Relaxed structures from a DFT study of an adatom of S on free-standing monolayer GaS

They can include metastable forms and reference structures, such as a clean host or a free molecule. Learned potentials proposed many of the starting structures, and made any amorphous part.

A slab (Ga72S73, charge +2), relaxed in r2SCAN+rVV10:
145
Lattice="21.4627 0 0 -10.7314 18.5873 0 0 0 21" pbc="T T F"
S -8.868 17.512 7.499
S -0.02 2.105 7.566
S 7.146 2.069 7.638
S 10.713 2.066 7.626
S 14.273 2.066 7.602
S 17.842 2.092 7.575
S -1.794 5.189 7.622
S 8.931 5.17 7.643
S 12.503 5.174 7.621
S 16.079 5.194 7.603
S -3.574 8.27 7.638
S 10.721 8.269 7.643
S 14.3 8.278 7.626
S -5.358 11.356 7.633
S -1.775 11.352 7.646
S 12.513 11.366 7.639
S -7.131 14.436 7.615
S -3.558 14.446 7.629
S 0.013 14.449 7.646
S -5.336 17.546 7.615
S 1.783 17.549 7.637
S 5.34 17.547 7.621
S -1.782 17.55 7.633
S 8.901 17.554 7.569
S 3.575 2.074 7.674
S 1.791 5.158 7.719
S 5.364 5.17 7.663
S 0.01 8.257 7.662
S 3.58 8.256 7.678
S 7.149 8.265 7.666
S 1.802 11.352 7.669
S 5.373 11.36 7.677
S 8.937 11.359 7.663
S 3.586 14.451 7.661
S 7.163 14.459 7.722
S 10.722 14.457 7.677
Ga -10.682 18.561 8.416
Ga 17.839 0.034 8.626
Ga 19.623 3.122 8.627
Ga 7.176 0.001 8.707
Ga 10.727 0.005 8.709
Ga 14.281 0.015 8.699
Ga 1.759 3.071 8.674
Ga 5.396 3.115 8.731
Ga 8.941 3.105 8.712
Ga 12.491 3.111 8.693
Ga 16.033 3.135 8.655
Ga -0.021 6.213 8.737
Ga 7.163 6.202 8.736
Ga 10.722 6.202 8.712
Ga 14.283 6.215 8.693
Ga 17.859 6.213 8.7
Ga -1.788 9.297 8.726
Ga 1.793 9.294 8.749
Ga 8.943 9.285 8.737
Ga 12.513 9.293 8.713
Ga 16.091 9.296 8.71
Ga -7.144 12.374 8.708
Ga -3.566 12.384 8.713
Ga 0.007 12.388 8.73
Ga 3.58 12.388 8.749
Ga 10.732 12.358 8.733
Ga -8.902 15.475 8.662
Ga -5.339 15.474 8.693
Ga -1.776 15.485 8.712
Ga 1.787 15.488 8.725
Ga 5.341 15.5 8.738
Ga 8.951 15.532 8.681
Ga -7.12 18.56 8.661
Ga 3.606 6.209 8.76
Ga 5.37 9.292 8.752
Ga 7.158 12.361 8.761
Ga -10.499 18.456 10.814
Ga 10.729 0.005 11.149
Ga 14.275 0.02 11.142
Ga 17.738 0.114 11.059
Ga 12.487 3.112 11.133
Ga 15.992 3.159 11.091
Ga 19.503 3.167 11.062
Ga 14.28 6.218 11.134
Ga 17.852 6.216 11.143
Ga 16.092 9.294 11.149
Ga -7.138 12.37 11.146
Ga -8.889 15.449 11.104
Ga -5.335 15.472 11.132
Ga -7.091 18.562 11.103
Ga -3.55 18.585 11.146
Ga 5.429 3.116 11.17
Ga 8.95 3.104 11.153
Ga 1.977 3.162 11.15
Ga -0.017 6.197 11.17
Ga 3.618 6.215 11.198
Ga 7.169 6.2 11.178
Ga 10.726 6.2 11.152
Ga -1.788 9.292 11.165
Ga 1.789 9.292 11.188
Ga 5.371 9.291 11.194
Ga 8.947 9.28 11.178
Ga 12.519 9.285 11.154
Ga 7.158 12.348 11.199
Ga 10.748 12.329 11.171
Ga -3.566 12.383 11.152
Ga 0.005 12.389 11.169
Ga 3.58 12.392 11.188
Ga 8.982 15.303 11.158
Ga -1.775 15.485 11.152
Ga 1.79 15.491 11.164
Ga 5.355 15.504 11.17
S -0.154 1.905 12.079
S 9.006 17.767 12.074
S 3.616 2.029 12.236
S 7.172 2.054 12.243
S 10.727 2.067 12.228
S 14.279 2.083 12.21
S 17.79 2.12 12.179
S -1.813 5.141 12.227
S 8.95 5.16 12.24
S 12.513 5.167 12.218
S 16.068 5.18 12.211
S -3.582 8.257 12.232
S 10.738 8.258 12.241
S 14.305 8.265 12.228
S 12.539 11.349 12.244
S -5.358 11.355 12.23
S -1.784 11.352 12.24
S 10.784 14.441 12.237
S -7.136 14.452 12.212
S -3.567 14.451 12.225
S 0.008 14.457 12.24
S -8.917 17.542 12.171
S -5.351 17.543 12.211
S -1.781 17.551 12.229
S 1.789 17.562 12.231
S 5.372 17.587 12.226
S 1.785 5.142 12.258
S 5.382 5.157 12.271
S -0.005 8.243 12.255
S 3.577 8.261 12.278
S 7.16 8.259 12.261
S 8.957 11.349 12.272
S 1.791 11.358 12.257
S 5.366 11.36 12.279
S 3.59 14.471 12.254
S 7.169 14.471 12.259
S 20.476 0.57 13.501

A slab (Ga72S73, charge +2), relaxed in r2SCAN+rVV10:
145
Lattice="21.4627 0 0 -10.7314 18.5873 0 0 0 21" pbc="T T F"
S -0.001 2.078 7.298
S 3.582 2.077 7.3
S 7.152 2.062 7.324
S 10.726 2.056 7.345
S 14.316 2.056 7.347
S 17.893 2.061 7.325
S -1.788 5.161 7.314
S 1.789 5.156 7.335
S 5.37 5.161 7.316
S 8.935 5.162 7.335
S 16.11 5.163 7.347
S -3.575 8.261 7.309
S -0.005 8.254 7.343
S 7.159 8.259 7.31
S 10.728 8.269 7.336
S 14.314 8.27 7.346
S -5.365 11.358 7.318
S -1.795 11.357 7.338
S 5.376 11.358 7.35
S 8.947 11.357 7.315
S 12.522 11.363 7.325
S -7.142 14.447 7.302
S 10.723 14.447 7.301
S -3.58 14.458 7.331
S -0.002 14.463 7.338
S 3.581 14.464 7.343
S 7.161 14.46 7.334
S -5.351 17.549 7.301
S 8.932 17.549 7.299
S -8.941 17.554 7.324
S -1.787 17.554 7.317
S 1.79 17.554 7.31
S 5.368 17.555 7.315
S 12.52 5.164 7.385
S 3.583 8.254 7.352
S 1.788 11.359 7.376
Ga 3.599 0.01 8.337
Ga 21.444 0.011 8.337
Ga 12.522 15.466 8.339
Ga -1.785 3.102 8.394
Ga 1.79 3.085 8.39
Ga 5.368 3.1 8.394
Ga 8.931 3.094 8.398
Ga 12.519 3.074 8.396
Ga 16.112 3.09 8.397
Ga -3.557 6.207 8.4
Ga -0.006 6.18 8.399
Ga 3.585 6.175 8.399
Ga 7.144 6.203 8.4
Ga 10.708 6.209 8.397
Ga 14.329 6.208 8.396
Ga -5.346 9.302 8.4
Ga -1.802 9.289 8.4
Ga 1.786 9.276 8.397
Ga 5.386 9.283 8.399
Ga 8.931 9.3 8.4
Ga 12.517 9.306 8.398
Ga -7.148 12.389 8.395
Ga -3.589 12.394 8.4
Ga -0.02 12.403 8.398
Ga 3.593 12.403 8.397
Ga 7.176 12.395 8.399
Ga 10.729 12.389 8.395
Ga -5.371 15.493 8.391
Ga -1.797 15.499 8.399
Ga 1.787 15.503 8.4
Ga 5.377 15.501 8.399
Ga 8.954 15.495 8.39
Ga -3.571 18.584 8.395
Ga 0.002 18.566 8.399
Ga 3.578 18.565 8.399
Ga 7.153 18.582 8.394
Ga 3.707 0.072 10.774
Ga 21.337 0.073 10.774
Ga -1.79 3.108 10.837
Ga 1.79 3.081 10.831
Ga 5.372 3.106 10.837
Ga 8.932 3.095 10.839
Ga 12.519 3.074 10.842
Ga 16.111 3.09 10.839
Ga -3.558 6.208 10.838
Ga -0.005 6.179 10.838
Ga 3.584 6.174 10.839
Ga 7.145 6.204 10.838
Ga 10.708 6.209 10.841
Ga 14.329 6.208 10.842
Ga -5.346 9.301 10.838
Ga -1.802 9.289 10.84
Ga 1.786 9.275 10.843
Ga 5.386 9.283 10.84
Ga 8.931 9.299 10.838
Ga 12.517 9.305 10.839
Ga -7.146 12.382 10.838
Ga -3.589 12.396 10.839
Ga -0.02 12.403 10.842
Ga 3.593 12.403 10.842
Ga 7.177 12.397 10.839
Ga 10.727 12.382 10.838
Ga 12.522 15.342 10.776
Ga -5.374 15.494 10.832
Ga -1.798 15.498 10.839
Ga 1.787 15.503 10.84
Ga 5.379 15.501 10.839
Ga 8.957 15.496 10.831
Ga -3.564 18.585 10.838
Ga 0.003 18.567 10.838
Ga 3.577 18.565 10.838
Ga 7.145 18.584 10.837
S -8.941 17.555 11.718
S -0.003 2.064 11.924
S 3.583 2.064 11.923
S 7.152 2.062 11.912
S 10.726 2.056 11.893
S 14.316 2.056 11.891
S 17.893 2.062 11.91
S 1.789 5.147 11.9
S -1.788 5.161 11.924
S 5.37 5.16 11.922
S 8.935 5.162 11.903
S 12.52 5.164 11.853
S 16.109 5.162 11.891
S -3.576 8.26 11.93
S -0.005 8.252 11.896
S 3.583 8.252 11.887
S 7.159 8.259 11.929
S 10.728 8.269 11.902
S 14.314 8.27 11.893
S -5.365 11.358 11.922
S -1.796 11.358 11.902
S 1.788 11.359 11.864
S 5.377 11.359 11.889
S 8.947 11.357 11.923
S 12.522 11.363 11.911
S -7.154 14.452 11.923
S -3.587 14.463 11.905
S -0.003 14.464 11.902
S 3.582 14.465 11.897
S 7.169 14.464 11.902
S 10.735 14.452 11.923
S -5.361 17.557 11.923
S -1.788 17.554 11.922
S 1.79 17.554 11.929
S 5.368 17.555 11.923
S 8.942 17.558 11.924
S -8.94 17.559 13.702

A slab (Ga72S73, charge +2, net moment 2 μB), relaxed in r2SCAN+rVV10:
145
Lattice="21.4627 0 0 -10.7314 18.5873 0 0 0 21" pbc="T T F"
S -0.009 2.069 7.345
S 3.588 2.051 7.313
S 7.149 2.055 7.329
S 10.724 2.055 7.327
S 14.298 2.056 7.329
S 17.859 2.051 7.311
S -1.803 5.171 7.312
S 1.787 5.171 7.314
S 5.358 5.153 7.339
S 16.09 5.153 7.34
S -0.007 8.248 7.342
S -3.588 8.253 7.33
S 3.574 8.252 7.331
S 7.141 8.253 7.35
S -5.376 11.351 7.33
S 5.362 11.35 7.33
S 8.933 11.357 7.35
S -7.164 14.449 7.336
S 7.151 14.449 7.336
S 10.724 14.45 7.342
S -8.94 17.539 7.335
S -5.375 17.546 7.342
S 5.36 17.547 7.341
S 8.925 17.539 7.335
S 8.931 5.148 7.356
S 12.516 5.148 7.357
S 10.724 8.254 7.386
S 14.307 8.254 7.352
S -1.802 11.344 7.358
S 1.787 11.343 7.359
S 12.515 11.358 7.351
S -3.593 14.447 7.356
S -0.008 14.448 7.39
S 3.579 14.447 7.358
S -1.798 17.552 7.351
S 1.783 17.552 7.351
Ga 1.813 3.107 8.342
Ga 19.632 3.108 8.343
Ga 10.724 18.572 8.335
Ga 7.141 -0.001 8.415
Ga 10.724 0.002 8.415
Ga 14.307 0 8.414
Ga 5.372 3.089 8.407
Ga 8.938 3.073 8.413
Ga 12.51 3.072 8.413
Ga 16.076 3.088 8.406
Ga -0.008 6.182 8.397
Ga 3.577 6.195 8.408
Ga 7.141 6.187 8.413
Ga 10.723 6.172 8.411
Ga 14.307 6.186 8.412
Ga 17.872 6.197 8.407
Ga -5.364 9.294 8.415
Ga -1.802 9.27 8.414
Ga 1.787 9.269 8.414
Ga 5.351 9.293 8.415
Ga 8.919 9.296 8.413
Ga 12.528 9.296 8.413
Ga -7.152 12.387 8.417
Ga -3.598 12.376 8.416
Ga -0.008 12.364 8.412
Ga 3.585 12.375 8.416
Ga 7.138 12.386 8.417
Ga 10.723 12.387 8.417
Ga -5.386 15.483 8.417
Ga -1.813 15.492 8.414
Ga 1.798 15.492 8.413
Ga 5.372 15.484 8.417
Ga 8.934 15.467 8.416
Ga 12.515 15.467 8.416
Ga -7.154 18.583 8.406
Ga 7.14 18.585 8.405
Ga 16.06 3.09 10.85
Ga 1.961 3.168 10.775
Ga 19.488 3.171 10.775
Ga -0.008 6.178 10.836
Ga 10.728 18.375 10.779
Ga -7.154 18.58 10.844
Ga 7.141 18.582 10.843
Ga 7.141 -0.002 10.853
Ga 10.724 0.002 10.855
Ga 14.308 -0.001 10.853
Ga 5.389 3.091 10.85
Ga 8.941 3.073 10.852
Ga 12.507 3.073 10.852
Ga 3.587 6.205 10.851
Ga 7.143 6.188 10.853
Ga 10.723 6.172 10.856
Ga 14.305 6.187 10.853
Ga 17.862 6.206 10.851
Ga -5.365 9.294 10.853
Ga -1.8 9.268 10.852
Ga 1.786 9.267 10.852
Ga 5.352 9.293 10.854
Ga 8.919 9.295 10.856
Ga 12.528 9.295 10.857
Ga -7.151 12.383 10.856
Ga -3.597 12.375 10.856
Ga -0.008 12.363 10.858
Ga 3.584 12.374 10.856
Ga 7.137 12.383 10.856
Ga 10.724 12.382 10.857
Ga 8.928 15.449 10.858
Ga 12.521 15.449 10.858
Ga -5.384 15.483 10.855
Ga -1.813 15.491 10.858
Ga 1.798 15.492 10.858
Ga 5.372 15.484 10.855
S -0.011 2.093 11.7
S 3.586 2.056 11.942
S 7.152 2.056 11.94
S 10.724 2.056 11.942
S 14.296 2.056 11.939
S 17.863 2.057 11.941
S 8.932 5.147 11.912
S 12.516 5.147 11.911
S -1.804 5.154 11.929
S 1.789 5.152 11.928
S 5.359 5.152 11.927
S 16.09 5.152 11.925
S -0.007 8.232 11.92
S -3.588 8.253 11.94
S 3.573 8.252 11.939
S 7.141 8.252 11.92
S 10.724 8.253 11.884
S 14.308 8.252 11.917
S -5.375 11.348 11.944
S -1.8 11.339 11.913
S 1.786 11.339 11.912
S 5.361 11.348 11.943
S 8.932 11.355 11.924
S 12.516 11.355 11.922
S -7.16 14.444 11.943
S -3.592 14.447 11.918
S -0.007 14.447 11.882
S 3.578 14.447 11.915
S 7.146 14.444 11.943
S 10.725 14.445 11.938
S -8.944 17.537 11.937
S 8.932 17.539 11.935
S -5.381 17.55 11.928
S -1.799 17.552 11.921
S 1.785 17.553 11.92
S 5.368 17.551 11.927
S -0.009 1.974 13.689

A slab (Ga72S73), relaxed in r2SCAN+rVV10:
145
Lattice="21.4627 0 0 -10.7314 18.5873 0 0 0 21" pbc="T T F"
S 0.001 2.074 7.274
S 3.577 2.064 7.293
S 7.154 2.065 7.288
S 10.731 2.065 7.288
S 14.309 2.065 7.29
S 17.886 2.075 7.27
S -1.788 5.161 7.295
S 1.79 5.165 7.289
S 5.366 5.163 7.289
S 8.943 5.163 7.288
S 12.52 5.163 7.287
S 16.097 5.165 7.287
S -3.576 8.261 7.29
S 0 8.261 7.29
S 3.577 8.261 7.29
S 7.154 8.261 7.288
S 10.732 8.261 7.288
S 14.31 8.261 7.289
S -5.365 11.359 7.29
S -1.788 11.359 7.291
S 1.789 11.358 7.29
S 5.365 11.357 7.288
S 8.943 11.359 7.293
S 12.522 11.357 7.288
S -7.156 14.458 7.296
S -3.577 14.456 7.29
S 0 14.456 7.29
S 3.579 14.457 7.294
S 7.146 14.452 7.272
S 10.739 14.451 7.275
S -8.934 17.55 7.274
S 5.357 17.55 7.271
S -5.363 17.554 7.289
S -1.788 17.554 7.29
S 1.787 17.554 7.286
S 8.943 17.554 7.299
Ga 0.017 0.009 8.336
Ga 17.869 0.01 8.333
Ga 8.942 15.47 8.337
Ga 7.155 0 8.364
Ga 10.731 0 8.362
Ga 1.788 3.101 8.363
Ga 5.368 3.098 8.364
Ga 8.943 3.098 8.362
Ga 12.519 3.098 8.362
Ga 16.098 3.1 8.36
Ga 19.674 3.093 8.362
Ga -3.578 6.197 8.364
Ga 0.002 6.196 8.365
Ga 3.578 6.196 8.364
Ga 7.155 6.196 8.363
Ga 10.732 6.195 8.362
Ga 14.308 6.196 8.363
Ga -5.365 9.294 8.364
Ga -1.788 9.293 8.365
Ga 1.789 9.293 8.365
Ga 5.366 9.293 8.364
Ga 8.943 9.292 8.363
Ga 12.52 9.292 8.363
Ga -7.154 12.389 8.365
Ga -3.577 12.391 8.365
Ga 0 12.391 8.365
Ga 3.577 12.389 8.365
Ga 7.151 12.391 8.363
Ga 10.735 12.39 8.363
Ga -5.364 15.49 8.365
Ga -1.788 15.489 8.364
Ga 1.787 15.49 8.364
Ga 5.37 15.492 8.361
Ga 12.516 15.492 8.364
Ga -7.152 18.584 8.363
Ga 3.576 18.585 8.36
Ga 0.075 0.043 10.77
Ga 7.155 0 10.8
Ga 10.732 0 10.799
Ga 17.812 0.042 10.766
Ga 1.786 3.099 10.801
Ga 5.367 3.098 10.8
Ga 8.944 3.097 10.799
Ga 12.52 3.098 10.798
Ga 16.101 3.099 10.798
Ga 19.675 3.085 10.802
Ga -3.577 6.194 10.8
Ga 0.001 6.195 10.8
Ga 3.578 6.195 10.8
Ga 7.155 6.195 10.799
Ga 10.732 6.196 10.799
Ga 14.309 6.195 10.799
Ga -5.365 9.294 10.801
Ga -1.788 9.293 10.801
Ga 1.789 9.294 10.801
Ga 5.366 9.293 10.8
Ga 8.943 9.293 10.799
Ga 12.52 9.293 10.799
Ga -7.155 12.391 10.801
Ga -3.577 12.391 10.801
Ga 0.001 12.392 10.801
Ga 3.579 12.391 10.8
Ga 7.151 12.394 10.8
Ga 10.735 12.393 10.801
Ga 8.943 15.403 10.77
Ga -5.366 15.49 10.801
Ga -1.788 15.489 10.801
Ga 1.79 15.49 10.799
Ga 5.376 15.496 10.801
Ga 12.509 15.495 10.804
Ga -7.154 18.583 10.801
Ga 3.578 18.584 10.798
S 8.941 17.555 11.759
S 0.004 2.066 11.89
S 3.577 2.064 11.869
S 7.155 2.065 11.873
S 10.732 2.065 11.873
S 14.31 2.064 11.867
S 17.882 2.065 11.887
S -1.788 5.156 11.868
S 1.79 5.164 11.874
S 5.366 5.163 11.874
S 8.944 5.163 11.872
S 12.52 5.163 11.872
S 16.097 5.163 11.873
S -3.576 8.259 11.874
S 0 8.26 11.875
S 3.578 8.261 11.874
S 7.155 8.26 11.873
S 10.732 8.261 11.873
S 14.309 8.26 11.873
S -5.366 11.359 11.875
S -1.788 11.359 11.874
S 1.79 11.36 11.875
S 5.366 11.358 11.874
S 8.943 11.36 11.868
S 12.521 11.357 11.874
S -7.16 14.46 11.869
S -3.578 14.457 11.874
S 0.002 14.457 11.874
S 3.584 14.46 11.868
S 7.155 14.454 11.889
S 10.73 14.453 11.89
S -8.94 17.557 11.89
S -5.364 17.555 11.875
S -1.788 17.554 11.873
S 1.789 17.555 11.872
S 5.364 17.558 11.887
S 8.935 17.558 13.73

A slab (Ga72S73), relaxed in r2SCAN+rVV10:
145
Lattice="21.4627 0 0 -10.7314 18.5873 0 0 0 21" pbc="T T F"
S 5.361 5.135 7.642
S 8.94 5.139 7.631
S 12.523 5.139 7.631
S 16.101 5.135 7.642
S 7.149 8.237 7.601
S 10.732 8.232 7.597
S 14.314 8.237 7.601
S -3.572 8.271 7.589
S 0 8.272 7.619
S 3.572 8.271 7.589
S 8.939 11.338 7.594
S 12.523 11.338 7.594
S -5.36 11.362 7.589
S -1.788 11.377 7.614
S 1.788 11.377 7.614
S 5.36 11.362 7.589
S 10.731 14.437 7.606
S -7.152 14.459 7.616
S -3.587 14.478 7.641
S 0 14.479 7.633
S 3.587 14.478 7.642
S 7.152 14.46 7.617
S 3.537 2.063 7.745
S 7.13 2.061 7.683
S 10.731 2.06 7.66
S 14.333 2.061 7.683
S 17.926 2.062 7.746
S -1.784 5.153 7.702
S 1.784 5.153 7.701
S -5.398 17.57 7.691
S -1.799 17.568 7.659
S 1.799 17.568 7.659
S 5.398 17.57 7.692
S 0 2.042 7.85
S -8.998 17.574 7.845
S 8.998 17.574 7.846
Ga 10.731 -0.001 8.733
Ga 8.937 3.089 8.731
Ga 12.526 3.089 8.732
Ga 0 6.23 8.734
Ga 3.6 6.225 8.693
Ga 7.153 6.181 8.698
Ga 10.731 6.178 8.694
Ga 14.31 6.181 8.698
Ga 17.863 6.225 8.694
Ga -5.368 9.296 8.663
Ga -1.794 9.309 8.683
Ga 1.795 9.309 8.682
Ga 5.368 9.296 8.663
Ga 8.943 9.27 8.666
Ga 12.52 9.27 8.666
Ga -3.585 12.399 8.686
Ga 0 12.408 8.692
Ga 3.585 12.399 8.687
Ga 7.154 12.378 8.669
Ga 10.731 12.364 8.671
Ga 14.309 12.378 8.668
Ga 8.951 15.421 8.732
Ga 12.512 15.421 8.731
Ga -5.383 15.489 8.73
Ga -1.791 15.498 8.718
Ga 1.791 15.498 8.719
Ga 5.383 15.489 8.731
Ga 3.574 0.001 8.827
Ga 17.888 0.001 8.828
Ga -1.788 3.125 8.848
Ga 1.788 3.126 8.847
Ga 5.349 3.095 8.77
Ga 16.114 3.095 8.771
Ga -3.589 18.583 8.752
Ga 3.589 18.583 8.753
Ga 0 0.03 9.024
Ga 7.158 6.183 11.136
Ga 10.731 6.178 11.132
Ga 14.305 6.183 11.136
Ga 3.638 6.296 11.118
Ga 17.824 6.296 11.118
Ga -1.801 9.333 11.122
Ga 1.802 9.334 11.122
Ga 5.379 9.31 11.1
Ga 8.944 9.262 11.103
Ga 12.519 9.262 11.103
Ga 16.084 9.31 11.1
Ga 7.141 12.344 11.106
Ga 10.732 12.332 11.11
Ga 14.322 12.344 11.105
Ga -3.585 12.399 11.124
Ga 0 12.413 11.129
Ga 3.585 12.399 11.124
Ga 8.913 15.322 11.149
Ga 12.55 15.322 11.149
Ga 5.335 3.094 11.212
Ga 8.936 3.09 11.169
Ga 12.527 3.09 11.169
Ga 16.127 3.093 11.213
Ga 0 6.297 11.163
Ga -5.376 15.473 11.171
Ga -1.789 15.495 11.155
Ga 1.789 15.495 11.155
Ga 5.377 15.473 11.172
Ga -3.583 18.579 11.189
Ga 0 18.584 11.171
Ga 3.583 18.579 11.19
Ga -1.845 3.247 11.286
Ga 1.845 3.248 11.286
Ga -7.165 18.558 11.256
Ga 7.165 18.557 11.256
Ga 10.732 18.393 11.498
S 10.731 2.063 12.241
S 5.364 5.188 12.232
S 8.944 5.162 12.222
S 12.519 5.163 12.223
S 16.099 5.188 12.232
S -1.862 5.369 12.233
S 1.862 5.369 12.233
S 10.732 8.245 12.19
S -3.603 8.333 12.207
S 3.603 8.333 12.207
S 7.152 8.256 12.184
S 14.311 8.256 12.184
S 0 8.35 12.218
S -5.362 11.346 12.195
S 5.363 11.345 12.195
S 8.935 11.314 12.177
S 12.528 11.314 12.177
S -1.792 11.388 12.199
S 1.792 11.388 12.199
S -7.117 14.354 12.237
S -3.573 14.45 12.22
S 3.573 14.449 12.22
S 7.118 14.354 12.238
S 10.732 14.353 12.236
S 0 14.463 12.224
S -1.784 17.551 12.247
S 1.784 17.551 12.248
S 3.545 2.062 12.334
S 7.146 2.064 12.257
S 14.317 2.064 12.258
S 17.918 2.062 12.335
S -8.836 17.305 12.284
S 8.837 17.305 12.285
S -5.349 17.529 12.28
S 5.348 17.529 12.281
S 0 2.931 12.692
S 0.001 1.039 13.411

A slab (Ga72S73, charge +1, net moment 1 μB), relaxed in r2SCAN+rVV10:
145
Lattice="21.4627 0 0 -10.7314 18.5873 0 0 0 21" pbc="T T F"
S 0.001 2.08 7.342
S 10.728 2.066 7.348
S 14.303 2.069 7.35
S 17.879 2.087 7.321
S 8.942 5.162 7.35
S 12.518 5.164 7.348
S 16.093 5.17 7.347
S 7.154 8.257 7.349
S 10.732 8.258 7.348
S 14.309 8.261 7.349
S 12.524 11.352 7.347
S 7.14 14.44 7.323
S 10.747 14.441 7.323
S -8.929 17.548 7.343
S 5.344 17.55 7.32
S 3.58 2.066 7.355
S 7.155 2.065 7.352
S -1.788 5.167 7.355
S 1.79 5.164 7.356
S 5.366 5.163 7.352
S -3.576 8.263 7.352
S 0 8.261 7.352
S 3.576 8.259 7.351
S -5.364 11.358 7.351
S -1.788 11.358 7.352
S 1.787 11.357 7.352
S 5.364 11.352 7.352
S 8.944 11.352 7.351
S -7.151 14.454 7.354
S -3.576 14.456 7.352
S -0.002 14.456 7.352
S 3.575 14.454 7.357
S 8.932 17.549 7.356
S -5.364 17.554 7.354
S -1.791 17.554 7.35
S 1.781 17.555 7.351
Ga 0.01 0.006 8.343
Ga 17.847 0.022 8.349
Ga 8.943 15.448 8.349
Ga 3.594 0.006 8.426
Ga 7.16 0.003 8.427
Ga 10.723 0.005 8.425
Ga 14.293 0.005 8.417
Ga 1.803 3.108 8.426
Ga 5.375 3.103 8.428
Ga 8.943 3.1 8.426
Ga 12.509 3.104 8.424
Ga 16.084 3.113 8.416
Ga 19.665 3.107 8.414
Ga -3.583 6.203 8.424
Ga 0.003 6.203 8.428
Ga 3.583 6.199 8.427
Ga 7.157 6.194 8.426
Ga 10.729 6.194 8.425
Ga 14.302 6.2 8.424
Ga -5.366 9.293 8.426
Ga -1.788 9.295 8.427
Ga 1.789 9.292 8.427
Ga 5.366 9.283 8.425
Ga 8.943 9.281 8.424
Ga 12.52 9.285 8.424
Ga -7.15 12.383 8.425
Ga -3.575 12.39 8.427
Ga -0.002 12.39 8.427
Ga 3.574 12.382 8.424
Ga 7.151 12.375 8.418
Ga 10.738 12.373 8.416
Ga -5.358 15.488 8.427
Ga -1.789 15.49 8.427
Ga 1.78 15.49 8.424
Ga 5.363 15.488 8.406
Ga 12.525 15.476 8.414
Ga 0.178 0.1 10.786
Ga 17.724 0.113 10.778
Ga 8.962 15.291 10.78
Ga 5.367 15.49 10.845
Ga 3.611 0.009 10.867
Ga 7.163 0.003 10.866
Ga 10.723 0.005 10.863
Ga 14.28 0.009 10.859
Ga -1.795 3.107 10.851
Ga 1.814 3.121 10.867
Ga 5.379 3.105 10.866
Ga 8.944 3.101 10.865
Ga 12.508 3.105 10.862
Ga 16.075 3.124 10.858
Ga -3.581 6.202 10.862
Ga 0.002 6.203 10.865
Ga 3.586 6.201 10.866
Ga 7.158 6.194 10.865
Ga 10.729 6.194 10.863
Ga 14.3 6.201 10.862
Ga -5.366 9.293 10.865
Ga -1.788 9.295 10.865
Ga 1.79 9.293 10.866
Ga 5.367 9.283 10.864
Ga 8.944 9.279 10.862
Ga 12.521 9.283 10.863
Ga -7.15 12.384 10.862
Ga -3.575 12.39 10.865
Ga -0.001 12.39 10.865
Ga 3.575 12.385 10.862
Ga 7.148 12.362 10.861
Ga 10.744 12.358 10.858
Ga -8.936 15.478 10.851
Ga -5.357 15.487 10.864
Ga -1.788 15.489 10.865
Ga 1.783 15.49 10.862
S 8.912 17.539 11.692
S 0.004 2.072 11.943
S 3.584 2.068 11.943
S 7.157 2.066 11.942
S 10.73 2.066 11.941
S 14.304 2.069 11.933
S 17.877 2.078 11.944
S -1.789 5.157 11.932
S 1.791 5.169 11.943
S 5.368 5.165 11.942
S 8.943 5.163 11.941
S 12.518 5.164 11.94
S 16.093 5.17 11.941
S -3.576 8.261 11.94
S 0 8.261 11.942
S 3.578 8.261 11.943
S 7.155 8.258 11.942
S 10.732 8.258 11.941
S 14.309 8.261 11.941
S -5.365 11.359 11.94
S -1.787 11.359 11.941
S 1.79 11.36 11.94
S 5.364 11.353 11.939
S 8.945 11.352 11.934
S 12.525 11.351 11.941
S 10.74 14.442 11.946
S -7.159 14.458 11.933
S -3.576 14.456 11.942
S 0.003 14.457 11.939
S 3.589 14.463 11.924
S 7.159 14.451 11.935
S -8.933 17.552 11.943
S -5.358 17.553 11.944
S -1.788 17.554 11.943
S 1.783 17.555 11.938
S 5.362 17.561 11.934
S 9.002 17.596 13.68
